Relaxed structures from a DFT study of Se on As's site at the intrinsic stacking fault on (111) in GaAs (F-43m)

They can include metastable forms, forms that only their symmetry keeps from distorting, and reference structures, such as a clean host or a free molecule. Many lattices were held, and may come from another functional. Learned potentials proposed many of the starting structures, and made any amorphous part.

A periodic cell with the fault and a point defect at one site (95 As, 96 Ga and 1 Se atoms, charge +1), relaxed in r2SCAN:
192
Lattice="12.0318 -6.9465 0 0 13.8931 0 0 0 26.2312" pbc="T T T"
Ga 10.019 -3.468 -0.001
Ga 4.1 -0.051 0.021
Ga 6.024 3.478 0
Ga 2.006 3.577 0.022
Ga 11.944 6.895 0.022
Ga 2.006 10.41 -0.001
As 6.015 -3.473 2.443
As 10.021 -3.469 2.446
As 8.022 0.003 2.442
As 6.023 3.478 2.446
As 10.029 3.473 2.442
As -0.001 6.947 2.443
As 4.013 6.947 2.442
As 8.022 6.949 2.442
As 2.006 10.414 2.446
As 0.008 0.005 2.455
As 4.004 0.005 2.455
As 2.006 3.466 2.455
Ga 8.019 -4.631 3.268
Ga 12.019 -4.623 3.271
Ga 6.024 -1.16 3.265
Ga 10.027 -1.153 3.268
Ga 4.025 2.324 3.27
Ga 8.026 2.316 3.268
Ga 12.03 2.314 3.268
Ga 2.007 5.798 3.265
Ga 6.018 5.793 3.268
Ga 10.021 5.786 3.264
Ga 4.014 9.261 3.268
Ga 2.006 12.721 3.271
As 8.021 -4.629 5.718
As 2.006 -1.157 5.719
As 6.015 -1.155 5.716
As 10.026 -1.155 5.718
As 0.001 2.317 5.719
As 4.012 2.317 5.719
As 8.024 2.318 5.718
As 2.006 5.788 5.715
As 6.018 5.792 5.718
As 10.03 5.792 5.715
As 0.001 9.262 5.718
As 4.012 9.262 5.718
Ga 10.026 -5.787 6.536
Ga 4.012 -2.316 6.536
Ga 8.021 -2.313 6.535
Ga 2.007 1.159 6.536
Ga 6.019 1.16 6.536
Ga 10.028 1.16 6.539
Ga 0 4.634 6.536
Ga 4.014 4.634 6.536
Ga 8.023 4.633 6.535
Ga 2.007 8.105 6.535
Ga 6.017 8.106 6.538
Ga 0.001 11.578 6.536
As 10.027 -5.787 8.987
As 4.011 -2.314 8.987
As 8.021 -2.313 8.986
As 2.006 1.159 8.987
As 6.017 1.159 8.987
As 10.027 1.159 8.989
As 0.001 4.632 8.987
As 4.011 4.632 8.987
As 8.023 4.633 8.986
As 2.006 8.104 8.986
As 6.017 8.106 8.989
As 0.001 11.579 8.987
Ga 6.017 -3.471 9.81
Ga 10.027 -3.471 9.809
Ga 0.001 0.002 9.809
Ga 4.012 0.002 9.81
Ga 8.022 0.002 9.81
Ga 2.006 3.475 9.81
Ga 6.018 3.475 9.808
Ga 10.028 3.475 9.81
Ga 0.001 6.948 9.81
Ga 4.012 6.948 9.81
Ga 8.022 6.948 9.81
Ga 2.006 10.421 9.809
As 6.015 -3.472 12.276
As 10.026 -3.473 12.275
As 0 0 12.276
As 4.01 0.001 12.276
As 8.02 0 12.276
As 2.005 3.474 12.276
As 6.016 3.474 12.275
As 10.026 3.474 12.276
As 0 6.947 12.276
As 4.01 6.947 12.276
As 8.021 6.947 12.276
As 2.005 10.42 12.275
Ga 10.026 -5.788 13.099
Ga 4.009 -2.315 13.099
Ga 8.02 -2.315 13.1
Ga 2.004 1.158 13.099
Ga 6.015 1.159 13.099
Ga 10.026 1.158 13.098
Ga -0.001 4.631 13.099
Ga 4.01 4.631 13.098
Ga 8.02 4.631 13.1
Ga 2.004 8.105 13.1
Ga 6.015 8.105 13.098
Ga -0.001 11.578 13.099
As 10.025 -5.789 15.568
As 4.01 -2.316 15.568
As 8.021 -2.316 15.568
As 2.004 1.158 15.567
As 6.015 1.157 15.567
As 10.026 1.157 15.566
As -0.001 4.631 15.568
As 4.01 4.631 15.567
As 8.019 4.63 15.568
As 2.004 8.105 15.568
As 6.015 8.104 15.566
As -0.001 11.577 15.568
Ga 6.016 -3.474 16.383
Ga 10.027 -3.474 16.384
Ga -0.001 0 16.382
Ga 4.01 0 16.381
Ga 8.022 0 16.382
Ga 2.005 3.473 16.381
Ga 6.014 3.473 16.384
Ga 10.025 3.473 16.383
Ga -0.001 6.947 16.383
Ga 4.01 6.947 16.382
Ga 8.02 6.946 16.382
Ga 2.005 10.421 16.384
As 10.026 -3.474 18.844
As 4.012 -0.002 18.841
As 8.022 -0.001 18.84
As 12.03 0.001 18.841
As 2.004 3.475 18.841
As 6.015 3.473 18.844
As 10.025 3.472 18.84
As 4.01 6.947 18.84
As 8.019 6.946 18.84
As 12.029 6.945 18.842
As 2.004 10.419 18.844
As 6.016 10.418 18.841
Ga 2.005 -1.156 19.648
Ga 0.001 2.314 19.648
Ga 4.008 2.314 19.648
Ga 6.018 -1.16 19.651
Ga 10.027 -1.157 19.655
Ga 8.021 2.314 19.655
Ga 12.03 2.316 19.655
Ga 2.004 5.792 19.651
Ga 6.014 5.789 19.655
Ga 10.023 5.787 19.651
Ga 4.011 9.262 19.655
Ga 8.02 9.26 19.655
As 8.02 -4.631 22.116
As 12.018 -4.623 22.12
As 6.023 -1.162 22.112
As 10.025 -1.157 22.116
As 4.026 2.324 22.12
As 8.023 2.315 22.116
As 2.005 5.797 22.112
As 6.016 5.79 22.115
As 10.019 5.784 22.112
As -0.001 9.261 22.115
As 4.011 9.26 22.115
As 2.005 12.719 22.12
Ga 2.007 1.158 22.83
Ga 4.024 -2.319 22.926
Ga 8.026 -2.319 22.936
Ga 6.026 1.147 22.926
Ga 10.027 1.158 22.935
Ga 0.004 4.645 22.927
Ga 4.007 4.645 22.926
Ga 8.016 4.628 22.936
Ga 12.018 4.628 22.926
Ga 2.005 8.11 22.936
Ga 6.016 8.104 22.935
Ga 10.017 8.094 22.926
As 10.019 -5.776 25.385
As 8.02 -2.315 25.393
As 12.017 -2.315 25.385
Se 2.007 1.158 25.394
As 6.024 1.17 25.385
As 10.027 1.158 25.393
As 4.026 4.632 25.385
As 8.022 4.632 25.393
As 2.005 8.103 25.393
As 6.016 8.105 25.392
As 0.007 11.565 25.385
As 4.004 11.565 25.385
Ga 6.022 -3.475 26.224
Ga 8.027 -0.004 26.223
Ga 10.021 3.471 26.223
Ga 8.017 6.943 26.223
Ga 0.001 6.953 26.224
Ga 4.01 6.953 26.223
